Relaxed crystal structures

Fe3Te3O9(TeO3) (P21/c), relaxed in r2SCAN+U:
{"group": "P2_1/c", "cell": {"a": 9.196, "b": 7.415, "c": 15.847, "beta": 108.14}, "sites": [["Fe", "4e", 0.0771, 0.1235, 0.096], ["Fe", "4e", 0.173, 0.6328, 0.8024], ["Fe", "4e", 0.1831, 0.1307, 0.8056], ["Te", "4e", 0.0504, 0.622, 0.1354], ["Te", "4e", 0.3191, 0.6275, 0.5096], ["Te", "4e", 0.3347, 0.1418, 0.5322], ["Te", "4e", 0.4826, 0.1096, 0.2539], ["O", "4e", 0.0268, 0.6083, 0.6691], ["O", "4e", 0.0395, 0.1576, 0.6727], ["O", "4e", 0.1167, 0.6113, 0.5098], ["O", "4e", 0.1234, 0.1263, 0.5035], ["O", "4e", 0.1399, 0.1169, 0.3356], ["O", "4e", 0.1743, 0.6178, 0.264], ["O", "4e", 0.3019, 0.6835, 0.9268], ["O", "4e", 0.307, 0.071, 0.9327], ["O", "4e", 0.3211, 0.1692, 0.1134], ["O", "4e", 0.345, 0.5746, 0.7553], ["O", "4e", 0.3792, 0.5525, 0.1179], ["O", "4e", 0.3808, 0.2016, 0.79]]}

Fe2Ge3O8 (C2/m), relaxed in r2SCAN+U:
{"group": "C2/m", "cell": {"a": 10.103, "b": 5.729, "c": 4.903, "beta": 103.5}, "sites": [["Fe", "4i", 0.2861, 0, 0.8776], ["Ge", "2a", 0, 0, 0], ["Ge", "4h", 0, 0.2583, 0.5], ["O", "4i", 0.099, 0, 0.3753], ["O", "4i", 0.3962, 0, 0.593], ["O", "8j", 0.1102, 0.2247, 0.8705]]}

Fe2Ge3O8 (P43212), relaxed in r2SCAN+U:
{"group": "P4_32_12", "cell": {"a": 8.413, "c": 8.104}, "sites": [["Fe", "8b", 0.0027, 0.2407, 0.3942], ["Ge", "4a", 0.1307, 0.1307, 0], ["Ge", "8b", 0.1214, 0.6282, 0.4999], ["O", "8b", 0.0856, 0.8511, 0.5176], ["O", "8b", 0.0971, 0.6145, 0.2763], ["O", "8b", 0.1154, 0.3671, 0.9898], ["O", "8b", 0.1493, 0.1627, 0.7693]]}
